Relaxed crystal structures

Cu3Se2S (P-6m2), relaxed in r2SCAN:
{"group": "P-6m2", "cell": {"a": 3.887, "c": 8.556}, "sites": [["Se", "2g", 0, 0, 0.1401], ["Cu", "2h", "1/3", "2/3", 0.2318], ["S", "1d", "1/3", "2/3", 0.5], ["Cu", "1f", "2/3", "1/3", 0.5]]}

Cu3Se2S (Amm2), relaxed in r2SCAN:
{"group": "Amm2", "cell": {"a": 8.51, "b": 3.838, "c": 6.814}, "sites": [["Se", "4c", 0.1408, 0, 0], ["Cu", "4c", 0.2356, 0, 0.3322], ["S", "2b", 0.5, 0, 0.2641], ["Cu", "2b", 0.5, 0, 0.5908]]}

CuSe (P4/nmm), relaxed in PBEsol:
{"group": "P4/nmm", "origin": 2, "cell": {"a": 3.692, "c": 5.348}, "sites": [["Cu", "2a", 0.75, 0.25, 0], ["Se", "2c", 0.25, 0.25, 0.2887]]}

Cu4Se3S (P-43m), relaxed in r2SCAN:
{"group": "P-43m", "cell": {"a": 5.372}, "sites": [["S", "1a", 0, 0, 0], ["Se", "3c", 0, 0.5, 0.5], ["Cu", "4e", 0.2396, 0.2396, 0.2396]]}

CuSe2 (R-3m), relaxed in r2SCAN:
{"group": "R-3m", "cell": {"a": 3.839, "c": 14.591}, "sites": [["Cu", "3a", 0, 0, 0], ["Se", "6c", 0, 0, 0.4196]]}

CuSe2 (R-3m), relaxed in PBEsol:
{"group": "R-3m", "cell": {"a": 3.787, "c": 14.537}, "sites": [["Cu", "3a", 0, 0, 0], ["Se", "6c", 0, 0, 0.4184]]}
